Relaxed structures from a DFT study of P on Se's site in free-standing monolayer 1T-HfSe2

They can include metastable forms and reference structures, such as a clean host or a free molecule. Learned potentials proposed many of the starting structures, and made any amorphous part.

A slab (Hf36PSe71, charge +2, net moment 1 μB), relaxed in HSE06:
108
Lattice="22.623 0 0 -11.3115 19.5921 0 0 0 19" pbc="T T F"
Se 1.915 0.991 7.883
Se 5.696 1.097 7.925
Se -0.072 4.425 7.89
Se 3.832 4.389 7.851
Se 18.671 4.473 7.861
Se 1.911 7.648 7.927
Se -1.927 7.666 7.927
Se -3.792 10.898 7.945
Se 0.014 10.909 7.93
Se -5.653 14.123 7.943
Se 13.197 14.058 7.947
Se -1.866 14.161 7.933
Se 11.325 17.198 7.854
Se -7.519 17.355 7.923
Se -3.741 17.415 7.928
Se 9.449 1.107 7.97
Se 13.223 1.112 7.986
Se 17.05 1.096 8.028
Se 7.533 4.357 7.993
Se 11.295 4.361 8.009
Se 15.035 4.375 8
Se 5.654 7.61 7.993
Se 9.406 7.607 8.02
Se 13.158 7.616 8.011
Se 16.888 7.664 7.952
Se 3.797 10.895 7.97
Se 7.539 10.866 8.007
Se 11.29 10.852 8.01
Se 15.05 10.865 7.969
Se 9.421 14.1 7.997
Se 1.914 14.167 7.952
Se 5.689 14.161 7.984
Se 0.029 17.432 7.952
Se 3.81 17.439 7.973
Se 7.588 17.486 8.026
Se 20.987 1.234 8.288
Hf 1.979 3.318 9.229
Hf 20.483 3.669 9.443
Hf 0.012 6.62 9.439
Hf 11.539 19.172 9.432
Hf -7.455 19.558 9.434
Hf 11.32 -0.002 9.524
Hf 15.075 0.012 9.528
Hf 5.69 3.248 9.536
Hf 3.773 6.568 9.537
Hf 18.747 6.703 9.498
Hf -5.686 9.845 9.53
Hf 1.886 9.835 9.499
Hf -1.878 9.851 9.474
Hf -7.513 13.011 9.528
Hf -3.744 13.076 9.489
Hf 0.016 13.087 9.498
Hf 3.774 13.07 9.523
Hf 13.294 16.149 9.491
Hf -5.604 16.305 9.471
Hf -1.854 16.328 9.497
Hf 1.904 16.338 9.514
Hf 5.662 16.316 9.526
Hf -3.736 19.573 9.498
Hf 9.431 3.263 9.561
Hf 13.17 3.277 9.572
Hf 16.891 3.301 9.561
Hf 7.529 6.524 9.58
Hf 11.283 6.53 9.588
Hf 15.026 6.552 9.579
Hf 5.656 9.802 9.56
Hf 9.411 9.773 9.586
Hf 13.17 9.781 9.58
Hf 7.537 13.034 9.569
Hf 11.302 13.004 9.575
Hf 9.42 16.245 9.556
Hf 7.505 19.573 9.676
P -0.439 1.922 10.211
Se 3.64 2.177 10.956
Se 1.822 5.327 10.957
Se -0.004 8.729 11.043
Se -5.639 18.489 11.041
Se 7.508 2.149 11.091
Se 11.298 2.161 11.115
Se 15.079 2.18 11.117
Se 18.874 2.289 11.08
Se 5.605 5.413 11.092
Se 9.401 5.424 11.136
Se 13.18 5.442 11.141
Se 16.962 5.495 11.089
Se -1.906 5.582 11.081
Se 3.731 8.693 11.091
Se 7.512 8.696 11.135
Se 11.297 8.7 11.147
Se 15.084 8.729 11.117
Se -3.768 8.768 11.082
Se -5.629 11.989 11.091
Se -1.87 11.992 11.057
Se 1.886 11.987 11.072
Se 5.636 11.97 11.113
Se 9.418 11.96 11.138
Se 13.216 11.966 11.114
Se -7.488 15.211 11.078
Se -3.747 15.242 11.056
Se 0.018 15.249 11.067
Se 7.544 15.236 11.114
Se 11.356 15.21 11.084
Se 3.788 15.256 11.084
Se -9.315 18.416 11.073
Se -1.873 18.497 11.072
Se 1.909 18.509 11.085
Se 5.662 18.507 11.149
Se 9.538 18.469 11.074

A slab (Hf36PSe71, charge +1, net moment 2 μB), relaxed in HSE06:
108
Lattice="22.623 0 0 -11.3115 19.5921 0 0 0 19" pbc="T T F"
Se 1.908 1.079 7.933
Se 5.654 1.092 7.947
Se 9.42 1.093 7.938
Se 13.195 1.09 7.924
Se 16.97 1.085 7.919
Se 20.723 1.075 7.919
Se 18.875 4.341 7.922
Se 0.007 4.375 7.925
Se 11.305 4.356 7.94
Se 15.082 4.353 7.922
Se -1.878 7.618 7.921
Se 1.891 7.617 7.939
Se 13.19 7.619 7.934
Se 16.968 7.616 7.919
Se -3.77 10.884 7.919
Se 0.006 10.88 7.926
Se 3.776 10.879 7.938
Se 7.541 10.881 7.949
Se 11.306 10.884 7.943
Se 15.077 10.886 7.93
Se 1.89 14.147 7.923
Se 5.66 14.147 7.933
Se -5.66 14.154 7.927
Se -1.885 14.151 7.92
Se 9.427 14.151 7.939
Se 13.192 14.154 7.935
Se -7.542 17.421 7.937
Se -3.775 17.422 7.934
Se -0.001 17.418 7.923
Se 3.775 17.414 7.923
Se 7.543 17.414 7.927
Se 11.312 17.437 7.938
Se 3.754 4.343 7.954
Se 7.534 4.356 7.954
Se 5.656 7.615 7.954
Se 9.42 7.619 7.952
Hf 3.755 0.009 9.51
Hf 7.533 0.005 9.504
Hf 11.312 0.002 9.486
Hf 15.09 0.005 9.482
Hf 18.868 0.009 9.489
Hf 0 0.092 9.55
Hf -1.806 3.22 9.541
Hf 5.622 3.266 9.507
Hf 9.418 3.264 9.505
Hf 13.206 3.264 9.486
Hf 17.002 3.266 9.468
Hf -3.753 6.501 9.468
Hf 0 6.513 9.496
Hf 3.754 6.501 9.503
Hf 7.533 6.526 9.515
Hf 11.312 6.528 9.502
Hf 15.09 6.526 9.479
Hf -5.65 9.789 9.479
Hf -1.885 9.787 9.483
Hf 1.886 9.787 9.498
Hf 5.651 9.789 9.51
Hf 9.424 9.797 9.509
Hf 13.199 9.797 9.493
Hf -7.545 13.07 9.489
Hf -3.773 13.06 9.479
Hf 0 13.058 9.479
Hf 3.773 13.06 9.491
Hf 7.545 13.07 9.501
Hf 11.312 13.07 9.497
Hf -5.664 16.331 9.495
Hf -1.888 16.328 9.482
Hf 1.888 16.328 9.479
Hf 5.664 16.331 9.489
Hf -9.444 16.356 9.487
Hf 9.444 16.356 9.485
Hf 1.806 3.22 9.56
P -0.007 2.176 10.961
Se 11.319 2.174 11.05
Se 15.089 2.178 11.036
Se 13.206 5.44 11.048
Se 16.973 5.439 11.036
Se -3.771 8.702 11.034
Se -0.005 8.714 11.049
Se 15.088 8.704 11.043
Se -5.653 11.971 11.04
Se -1.886 11.974 11.038
Se 1.882 11.978 11.047
Se -7.544 15.238 11.048
Se -3.767 15.234 11.043
Se 0.001 15.238 11.037
Se 3.768 15.241 11.044
Se 7.542 15.245 11.049
Se -1.879 18.5 11.048
Se 1.887 18.503 11.04
Se 5.651 18.504 11.044
Se 3.774 2.168 11.081
Se 7.541 2.176 11.063
Se 18.842 2.171 11.054
Se 5.65 5.44 11.074
Se 9.43 5.44 11.067
Se -1.887 5.452 11.056
Se 1.876 5.453 11.075
Se 3.766 8.707 11.061
Se 7.54 8.709 11.072
Se 11.317 8.708 11.061
Se 5.653 11.979 11.058
Se 9.428 11.979 11.062
Se 13.2 11.974 11.053
Se 11.311 15.245 11.055
Se -9.42 18.5 11.071
Se -5.651 18.498 11.061
Se 9.412 18.503 11.063

A slab (Hf36PSe71, charge +1), relaxed in HSE06:
108
Lattice="22.623 0 0 -11.3115 19.5921 0 0 0 19" pbc="T T F"
Se 3.75 4.341 7.808
Se 1.929 0.91 7.856
Se 5.689 1.069 7.886
Se 9.454 1.093 7.93
Se 7.521 4.344 7.923
Se -0.137 4.479 7.863
Se 5.637 7.606 7.922
Se -1.953 7.669 7.941
Se 1.883 7.656 7.885
Se -3.797 10.896 7.944
Se 0.004 10.909 7.91
Se 3.788 10.906 7.927
Se -5.659 14.121 7.944
Se -1.869 14.159 7.914
Se 1.917 14.173 7.929
Se -7.53 17.331 7.938
Se -3.747 17.407 7.912
Se 0.036 17.431 7.93
Se 13.248 1.105 7.975
Se 11.302 4.356 7.969
Se 15.064 4.369 8.013
Se 18.725 4.443 7.962
Se 9.412 7.611 7.963
Se 13.173 7.617 7.994
Se 16.906 7.652 7.971
Se 7.538 10.875 7.968
Se 11.298 10.865 7.993
Se 15.055 10.868 7.97
Se 9.429 14.126 8.012
Se 13.195 14.078 7.968
Se 5.696 14.187 7.974
Se 11.324 17.256 7.953
Se 3.832 17.451 7.984
Se 17.096 1.092 8.088
Se 7.607 17.525 8.087
Se 21.042 1.269 8.444
Hf 1.825 3.231 9.237
Hf 5.624 3.248 9.445
Hf 3.741 6.512 9.442
Hf 0.012 6.604 9.424
Hf -7.471 19.564 9.422
Hf 11.321 0.006 9.498
Hf 9.413 3.261 9.501
Hf 13.181 3.275 9.546
Hf 7.506 6.51 9.491
Hf 11.274 6.522 9.538
Hf 18.758 6.688 9.538
Hf -5.683 9.841 9.533
Hf -1.872 9.847 9.474
Hf 1.891 9.821 9.47
Hf 5.645 9.787 9.5
Hf 9.4 9.768 9.538
Hf -7.516 13.015 9.533
Hf 7.542 13.044 9.545
Hf -3.744 13.077 9.48
Hf 0.022 13.087 9.472
Hf 3.781 13.066 9.496
Hf 13.285 16.166 9.533
Hf -5.605 16.312 9.474
Hf -1.852 16.332 9.474
Hf 1.915 16.344 9.496
Hf 5.68 16.324 9.55
Hf -3.746 19.584 9.473
Hf 15.092 0.022 9.55
Hf 16.929 3.296 9.615
Hf -2.067 3.654 9.585
Hf 15.029 6.542 9.576
Hf 13.166 9.779 9.565
Hf 11.294 13.011 9.574
Hf 9.434 16.282 9.611
Hf -11.065 19.243 9.569
Hf 18.853 -0.001 9.789
P -0.335 1.98 10.391
Se 3.634 2.181 10.93
Se 1.823 5.323 10.929
Se 7.482 2.17 11.024
Se 5.592 5.406 11.012
Se 0.01 8.745 11.026
Se 3.735 8.66 11.021
Se -1.862 12.003 11.042
Se 1.893 11.987 11.04
Se -3.734 15.243 11.043
Se 0.021 15.25 11.041
Se -5.621 18.494 11.027
Se -1.869 18.503 11.042
Se 11.276 2.169 11.072
Se 15.043 2.184 11.128
Se 9.378 5.424 11.07
Se 13.158 5.443 11.115
Se 16.948 5.512 11.123
Se -1.876 5.638 11.146
Se 7.501 8.676 11.069
Se 11.279 8.69 11.108
Se 15.074 8.731 11.11
Se -3.765 8.785 11.095
Se 5.632 11.946 11.071
Se 9.408 11.941 11.114
Se -5.624 11.992 11.089
Se 13.212 11.956 11.11
Se -7.474 15.205 11.093
Se 3.781 15.246 11.071
Se 7.529 15.202 11.126
Se 11.362 15.188 11.12
Se -9.258 18.416 11.139
Se 1.898 18.508 11.072
Se 18.824 2.302 11.177
Se 9.524 18.416 11.171
Se 5.647 18.498 11.192

A slab (Hf36PSe71, net moment 1 μB), relaxed in HSE06:
108
Lattice="22.623 0 0 -11.3115 19.5921 0 0 0 19" pbc="T T F"
Se 1.89 1.046 7.917
Se 5.666 1.079 7.934
Se -0.034 4.379 7.918
Se 3.794 4.367 7.894
Se 7.553 4.358 7.947
Se 1.882 7.633 7.934
Se 5.666 7.627 7.947
Se 9.435 1.088 7.958
Se 13.205 1.091 7.975
Se 16.982 1.088 7.991
Se 20.753 1.097 8.012
Se 11.315 4.357 7.973
Se 15.077 4.358 7.985
Se 18.816 4.378 7.97
Se -1.906 7.63 7.959
Se 9.433 7.623 7.97
Se 13.196 7.622 7.985
Se 16.956 7.628 7.984
Se -3.78 10.886 7.975
Se -0.005 10.89 7.959
Se 3.775 10.892 7.958
Se 7.546 10.885 7.973
Se 11.313 10.883 7.985
Se 15.078 10.882 7.988
Se -5.659 14.141 7.975
Se -1.887 14.149 7.967
Se 9.428 14.143 7.985
Se 13.198 14.136 7.984
Se 1.888 14.153 7.966
Se 5.663 14.156 7.975
Se -7.542 17.392 7.959
Se -3.768 17.408 7.959
Se 0.004 17.416 7.966
Se 3.778 17.42 7.977
Se 7.548 17.429 7.991
Se 11.314 17.372 7.97
Hf 1.884 3.265 9.434
Hf 7.542 0 9.508
Hf 11.311 0.001 9.524
Hf 15.081 0.004 9.537
Hf -1.896 3.303 9.522
Hf 5.648 3.265 9.476
Hf 9.425 3.265 9.518
Hf 13.197 3.267 9.537
Hf 16.968 3.268 9.547
Hf -0.002 6.54 9.488
Hf 3.767 6.525 9.476
Hf 7.537 6.528 9.512
Hf 11.307 6.53 9.536
Hf 15.076 6.532 9.546
Hf 18.843 6.541 9.537
Hf -5.658 9.798 9.545
Hf -1.885 9.801 9.521
Hf 1.886 9.797 9.508
Hf 5.655 9.795 9.518
Hf 9.423 9.793 9.536
Hf 13.195 9.795 9.547
Hf -7.54 13.058 9.545
Hf -3.77 13.062 9.531
Hf 0.001 13.064 9.521
Hf 3.771 13.06 9.524
Hf 7.543 13.061 9.537
Hf 11.31 13.056 9.546
Hf -5.651 16.324 9.521
Hf -1.883 16.327 9.521
Hf 1.888 16.328 9.525
Hf 5.658 16.324 9.537
Hf 9.429 16.326 9.546
Hf 13.201 16.314 9.537
Hf -11.284 19.564 9.521
Hf -7.534 19.586 9.488
Hf 18.85 -0.002 9.574
P 0 2.177 10.83
Se 3.747 2.184 11.028
Se 1.88 5.419 11.028
Se 5.639 5.433 11.047
Se 7.521 2.18 11.057
Se 11.3 2.176 11.083
Se 15.073 2.177 11.097
Se 18.851 2.194 11.096
Se 9.414 5.438 11.08
Se 13.19 5.441 11.098
Se 16.967 5.449 11.101
Se -1.869 5.466 11.081
Se -3.764 8.716 11.093
Se 0.006 8.705 11.064
Se 3.763 8.689 11.057
Se 7.531 8.699 11.08
Se 11.304 8.703 11.098
Se 15.08 8.709 11.104
Se -5.65 11.977 11.099
Se -1.88 11.974 11.083
Se 1.886 11.969 11.075
Se 5.649 11.964 11.083
Se 9.421 11.968 11.098
Se 13.197 11.971 11.104
Se -7.531 15.24 11.093
Se -3.767 15.242 11.083
Se 0.001 15.239 11.08
Se 3.769 15.237 11.086
Se 7.536 15.23 11.097
Se 11.318 15.235 11.101
Se -9.397 18.506 11.081
Se -5.655 18.51 11.064
Se -1.888 18.506 11.075
Se 1.883 18.503 11.086
Se 5.65 18.501 11.106
Se 9.441 18.494 11.096

A slab (Hf36PSe71, net moment 1 μB), relaxed in HSE06:
108
Lattice="22.623 0 0 -11.3115 19.5921 0 0 0 19" pbc="T T F"
Se 1.889 1.077 7.931
Se 5.661 1.086 7.941
Se 20.736 1.086 7.949
Se -0.007 4.365 7.928
Se 3.807 4.375 7.918
Se 18.814 4.376 7.933
Se -1.893 7.625 7.945
Se 1.887 7.626 7.94
Se -0.001 10.887 7.95
Se -7.54 17.407 7.947
Se 11.311 17.37 7.936
Se 9.43 1.09 7.953
Se 13.195 1.091 7.956
Se 16.965 1.087 7.952
Se 7.553 4.358 7.951
Se 11.312 4.357 7.961
Se 15.071 4.358 7.959
Se 5.666 7.627 7.951
Se 9.43 7.622 7.962
Se 13.194 7.621 7.966
Se 16.956 7.627 7.959
Se -3.776 10.886 7.956
Se 3.774 10.887 7.953
Se 7.544 10.883 7.962
Se 11.312 10.881 7.966
Se 15.078 10.883 7.965
Se -5.658 14.145 7.957
Se -1.887 14.149 7.954
Se 1.886 14.15 7.954
Se 5.657 14.148 7.957
Se 9.425 14.138 7.96
Se 13.198 14.137 7.96
Se -3.769 17.413 7.951
Se 0 17.416 7.954
Se 3.77 17.415 7.954
Se 7.54 17.413 7.953
Hf 7.543 0 9.505
Hf 11.311 0 9.513
Hf 15.079 0 9.51
Hf 1.905 3.279 9.461
Hf 5.657 3.266 9.495
Hf 9.426 3.266 9.515
Hf 13.194 3.266 9.519
Hf 16.961 3.267 9.509
Hf 20.713 3.286 9.479
Hf 0.001 6.539 9.494
Hf 3.774 6.532 9.495
Hf 7.543 6.531 9.514
Hf 11.311 6.531 9.523
Hf 15.078 6.532 9.521
Hf 18.847 6.535 9.507
Hf -5.658 9.797 9.521
Hf -1.887 9.798 9.507
Hf 1.886 9.798 9.504
Hf 5.657 9.796 9.516
Hf 9.426 9.795 9.524
Hf 13.195 9.796 9.526
Hf -7.542 13.059 9.522
Hf -3.771 13.061 9.514
Hf 0 13.062 9.509
Hf 3.77 13.061 9.513
Hf 7.541 13.059 9.52
Hf 11.31 13.058 9.522
Hf -5.655 16.324 9.508
Hf -1.885 16.326 9.51
Hf 1.884 16.326 9.511
Hf 5.654 16.324 9.511
Hf 9.425 16.322 9.512
Hf 13.197 16.32 9.51
Hf -7.534 19.588 9.498
Hf 7.535 19.589 9.513
Hf 11.316 19.562 9.481
P 0.001 2.178 10.801
Se 3.766 2.179 11.044
Se 1.883 5.438 11.043
Se 7.536 2.176 11.062
Se 11.309 2.174 11.073
Se 15.081 2.175 11.07
Se 18.852 2.18 11.057
Se -1.882 5.446 11.054
Se 5.65 5.439 11.06
Se 9.422 5.44 11.076
Se 13.196 5.441 11.079
Se 16.969 5.442 11.07
Se -3.767 8.708 11.069
Se 0.001 8.706 11.06
Se 3.767 8.703 11.062
Se 7.538 8.705 11.076
Se 11.31 8.706 11.082
Se 15.083 8.707 11.081
Se -5.653 11.974 11.077
Se -1.884 11.972 11.068
Se 1.884 11.971 11.067
Se 5.652 11.972 11.074
Se 9.424 11.972 11.081
Se 13.197 11.973 11.082
Se -7.538 15.24 11.071
Se -3.77 15.24 11.069
Se 0 15.238 11.068
Se 3.769 15.239 11.069
Se 7.538 15.238 11.072
Se 11.312 15.239 11.073
Se -9.422 18.505 11.056
Se -5.656 18.505 11.062
Se -1.887 18.503 11.067
Se 1.885 18.503 11.069
Se 5.654 18.503 11.069
Se 9.428 18.502 11.059

A slab (Hf36PSe71, charge +2, net moment 1 μB), relaxed in rev-vdW-DF2:
108
Lattice="22.4991 0 0 -11.2495 19.4848 0 0 0 19" pbc="T T F"
Se 1.926 0.934 7.837
Se 3.753 4.332 7.808
Se -0.103 4.448 7.837
Se 5.66 1.076 7.872
Se 9.4 1.089 7.914
Se 7.482 4.322 7.916
Se 11.24 4.327 7.945
Se 18.615 4.416 7.904
Se -1.932 7.628 7.909
Se 1.887 7.611 7.873
Se 5.609 7.566 7.917
Se 9.357 7.567 7.938
Se 16.815 7.609 7.926
Se -3.77 10.839 7.914
Se 0.007 10.85 7.893
Se 3.768 10.843 7.914
Se 7.492 10.818 7.945
Se 14.975 10.811 7.925
Se -5.622 14.048 7.914
Se 13.122 14.005 7.926
Se -1.856 14.083 7.898
Se 1.903 14.094 7.916
Se -7.484 17.246 7.908
Se 11.257 17.16 7.903
Se -3.725 17.314 7.893
Se 0.033 17.333 7.916
Se 13.167 1.098 7.952
Se 16.98 1.085 8.038
Se 14.977 4.339 7.975
Se 13.099 7.572 7.951
Se 11.232 10.805 7.951
Se 9.371 14.049 7.975
Se 5.659 14.101 7.952
Se 3.798 17.347 7.959
Se 7.555 17.411 8.038
Se 20.898 1.24 8.382
Hf 1.843 3.229 9.242
Hf 0.013 6.568 9.419
Hf -7.43 19.459 9.418
Hf 11.256 0.005 9.499
Hf 15.003 0.019 9.538
Hf 5.603 3.231 9.471
Hf 9.366 3.245 9.508
Hf 13.111 3.256 9.541
Hf -2.064 3.63 9.54
Hf 3.725 6.484 9.471
Hf 7.468 6.477 9.501
Hf 11.215 6.487 9.525
Hf -3.841 6.649 9.511
Hf 5.618 9.736 9.508
Hf 9.351 9.716 9.525
Hf 13.094 9.725 9.537
Hf -1.861 9.793 9.467
Hf 1.879 9.767 9.474
Hf 16.847 9.785 9.511
Hf 15.023 12.945 9.51
Hf -3.723 13.005 9.473
Hf 0.021 13.015 9.479
Hf 3.757 12.993 9.5
Hf 7.501 12.974 9.542
Hf 13.212 16.082 9.51
Hf -5.574 16.224 9.466
Hf -1.843 16.243 9.479
Hf 5.643 16.231 9.538
Hf 1.902 16.253 9.503
Hf -11.013 19.129 9.539
Hf -3.726 19.476 9.474
Hf 16.838 3.277 9.592
Hf 14.948 6.504 9.551
Hf 11.232 12.941 9.551
Hf 9.382 16.19 9.591
Hf 7.48 19.473 9.738
P -0.327 1.976 10.378
Se 3.62 2.166 10.961
Se 1.811 5.3 10.961
Se 0.005 8.691 11.043
Se -5.596 18.391 11.042
Se 7.452 2.152 11.054
Se 11.221 2.157 11.093
Se 14.971 2.17 11.135
Se 5.572 5.382 11.05
Se 9.338 5.398 11.089
Se 13.093 5.417 11.119
Se 16.856 5.479 11.115
Se -1.869 5.588 11.141
Se 3.715 8.625 11.054
Se 7.469 8.635 11.09
Se 11.224 8.645 11.108
Se -3.75 8.727 11.096
Se 14.99 8.683 11.102
Se -5.601 11.921 11.091
Se -1.859 11.931 11.06
Se 1.88 11.917 11.065
Se 5.603 11.887 11.093
Se 9.363 11.878 11.119
Se 13.14 11.888 11.102
Se -7.442 15.122 11.095
Se 7.49 15.128 11.135
Se 11.298 15.106 11.114
Se -3.722 15.157 11.059
Se 0.014 15.163 11.067
Se 3.76 15.161 11.091
Se -9.219 18.32 11.14
Se -1.864 18.402 11.064
Se 1.885 18.408 11.091
Se 18.73 2.276 11.159
Se 9.462 18.33 11.159
Se 5.613 18.395 11.192

A slab (Hf36PSe71, charge +1), relaxed in rev-vdW-DF2:
108
Lattice="22.4991 0 0 -11.2495 19.4848 0 0 0 19" pbc="T T F"
Se 1.928 0.918 7.828
Se 3.73 4.318 7.792
Se -0.116 4.458 7.827
Se 5.669 1.07 7.868
Se 9.406 1.087 7.92
Se 7.482 4.326 7.914
Se 18.609 4.416 7.916
Se -1.941 7.629 7.913
Se 1.887 7.621 7.865
Se 5.614 7.563 7.912
Se 16.812 7.613 7.949
Se -3.778 10.84 7.929
Se 3.77 10.85 7.917
Se 0.006 10.85 7.898
Se -5.627 14.041 7.93
Se 13.125 14.002 7.95
Se -1.857 14.084 7.907
Se 1.905 14.092 7.923
Se -7.488 17.237 7.915
Se 11.255 17.156 7.918
Se -3.725 17.313 7.901
Se 0.031 17.336 7.924
Se 13.173 1.099 7.961
Se 11.236 4.331 7.957
Se 14.975 4.346 7.993
Se 9.365 7.571 7.953
Se 13.102 7.575 7.98
Se 7.495 10.812 7.955
Se 11.237 10.806 7.979
Se 14.971 10.809 7.955
Se 9.377 14.043 7.992
Se 5.664 14.107 7.959
Se 3.8 17.349 7.968
Se 16.992 1.081 8.057
Se 7.557 17.422 8.056
Se 20.893 1.238 8.406
Hf 1.832 3.225 9.257
Hf 5.597 3.229 9.448
Hf 3.722 6.481 9.446
Hf 0.007 6.566 9.405
Hf -7.436 19.455 9.408
Hf 11.25 0.006 9.509
Hf 15.002 0.025 9.549
Hf 9.372 3.245 9.511
Hf 13.119 3.255 9.55
Hf -2.049 3.635 9.542
Hf 7.458 6.471 9.501
Hf 11.21 6.487 9.543
Hf 18.655 6.652 9.524
Hf 5.622 9.742 9.508
Hf 9.348 9.712 9.542
Hf -5.651 9.785 9.535
Hf -1.855 9.799 9.469
Hf 1.882 9.76 9.478
Hf -7.476 12.946 9.536
Hf -3.724 13.005 9.485
Hf 0.023 13.019 9.483
Hf 3.756 12.987 9.507
Hf 7.505 12.983 9.547
Hf 13.213 16.077 9.526
Hf -5.566 16.226 9.472
Hf -1.838 16.242 9.485
Hf 5.648 16.227 9.548
Hf 1.91 16.258 9.505
Hf -11.001 19.142 9.545
Hf -3.731 19.482 9.482
Hf 16.851 3.278 9.606
Hf 14.942 6.502 9.576
Hf 13.096 9.726 9.57
Hf 11.226 12.937 9.576
Hf 9.39 16.205 9.606
Hf 7.481 19.474 9.77
P -0.323 1.979 10.386
Se 3.62 2.169 10.952
Se 7.437 2.158 11.048
Se 1.813 5.3 10.951
Se 5.566 5.379 11.038
Se 3.713 8.61 11.045
Se 0.007 8.692 11.039
Se -5.594 18.392 11.043
Se 11.214 2.16 11.098
Se 14.964 2.17 11.143
Se 9.332 5.394 11.096
Se 13.094 5.413 11.137
Se 16.865 5.478 11.13
Se -1.853 5.595 11.143
Se 7.463 8.633 11.094
Se 11.218 8.642 11.13
Se -3.743 8.728 11.107
Se 14.994 8.682 11.128
Se -5.593 11.926 11.111
Se -1.855 11.93 11.065
Se 1.884 11.92 11.068
Se 5.602 11.879 11.095
Se 9.359 11.881 11.136
Se 13.141 11.891 11.128
Se -7.438 15.127 11.109
Se 7.486 15.12 11.142
Se 11.301 15.113 11.131
Se -3.72 15.16 11.067
Se 0.016 15.163 11.07
Se 3.76 15.165 11.095
Se -9.206 18.33 11.145
Se -1.859 18.403 11.071
Se 1.89 18.405 11.097
Se 18.73 2.29 11.172
Se 9.472 18.321 11.174
Se 5.614 18.395 11.208

A slab (Hf36PSe71, net moment 1 μB), relaxed in rev-vdW-DF2:
108
Lattice="22.4991 0 0 -11.2495 19.4848 0 0 0 19" pbc="T T F"
Se 1.889 1.071 7.934
Se 5.623 1.072 7.929
Se 9.373 1.073 7.927
Se 13.126 1.073 7.927
Se 16.876 1.073 7.93
Se 20.609 1.073 7.937
Se -0.002 4.348 7.933
Se 3.723 4.314 7.922
Se 7.495 4.323 7.91
Se 11.25 4.323 7.911
Se 15.005 4.324 7.913
Se 18.776 4.314 7.926
Se -1.867 7.581 7.93
Se 1.866 7.581 7.928
Se 5.617 7.576 7.91
Se 9.372 7.576 7.901
Se 13.127 7.576 7.903
Se 16.882 7.576 7.913
Se -3.742 10.828 7.928
Se 0 10.826 7.939
Se 3.741 10.828 7.926
Se 7.494 10.829 7.911
Se 11.25 10.829 7.903
Se 15.005 10.829 7.912
Se -5.618 14.078 7.928
Se -1.873 14.073 7.94
Se 1.872 14.074 7.939
Se 5.618 14.078 7.926
Se 9.372 14.081 7.913
Se 13.127 14.08 7.913
Se -7.493 17.324 7.931
Se -3.749 17.318 7.94
Se 0 17.317 7.94
Se 3.748 17.319 7.94
Se 7.493 17.325 7.93
Se 11.25 17.351 7.927
Hf 3.732 0.01 9.516
Hf 7.491 0.006 9.515
Hf 11.25 0.004 9.51
Hf 15.008 0.007 9.515
Hf 18.767 0.011 9.517
Hf 5.585 3.248 9.481
Hf 9.363 3.246 9.487
Hf 13.135 3.246 9.488
Hf 16.913 3.249 9.483
Hf -3.731 6.46 9.483
Hf 0 6.474 9.514
Hf 3.731 6.46 9.48
Hf 7.49 6.489 9.473
Hf 11.249 6.492 9.473
Hf 15.008 6.49 9.476
Hf -5.618 9.733 9.489
Hf -1.876 9.731 9.515
Hf 1.876 9.731 9.514
Hf 5.618 9.733 9.487
Hf 9.372 9.744 9.473
Hf 13.127 9.744 9.475
Hf -7.504 13 9.489
Hf -3.754 12.987 9.511
Hf 0 12.985 9.516
Hf 3.754 12.988 9.509
Hf 7.504 13 9.487
Hf 11.249 13.001 9.477
Hf -5.635 16.242 9.516
Hf -1.879 16.239 9.516
Hf 1.878 16.239 9.516
Hf 5.635 16.242 9.515
Hf -9.396 16.271 9.485
Hf 9.395 16.271 9.484
Hf 0 0.093 9.585
Hf -1.795 3.201 9.584
Hf 1.794 3.201 9.576
P 0.002 2.167 10.997
Se 11.249 8.66 11.049
Se 3.766 2.163 11.095
Se 7.499 2.177 11.067
Se 11.249 2.175 11.068
Se 14.999 2.176 11.068
Se 18.731 2.162 11.098
Se -1.88 5.43 11.097
Se 1.881 5.429 11.094
Se 5.625 5.413 11.06
Se 9.373 5.418 11.053
Se 13.124 5.418 11.055
Se 16.873 5.413 11.063
Se -3.759 8.654 11.069
Se 0 8.664 11.087
Se 3.759 8.653 11.066
Se 7.504 8.656 11.053
Se 14.995 8.657 11.056
Se -5.633 11.902 11.069
Se -1.879 11.907 11.087
Se 1.879 11.906 11.086
Se 5.633 11.902 11.067
Se 9.379 11.904 11.055
Se 13.119 11.905 11.056
Se -7.509 15.149 11.069
Se 7.509 15.149 11.068
Se -3.752 15.151 11.087
Se 0 15.154 11.089
Se 3.752 15.151 11.086
Se 11.249 15.154 11.064
Se -9.362 18.389 11.099
Se -5.621 18.401 11.088
Se -1.873 18.406 11.087
Se 1.873 18.406 11.087
Se 5.62 18.4 11.088
Se 9.362 18.389 11.099
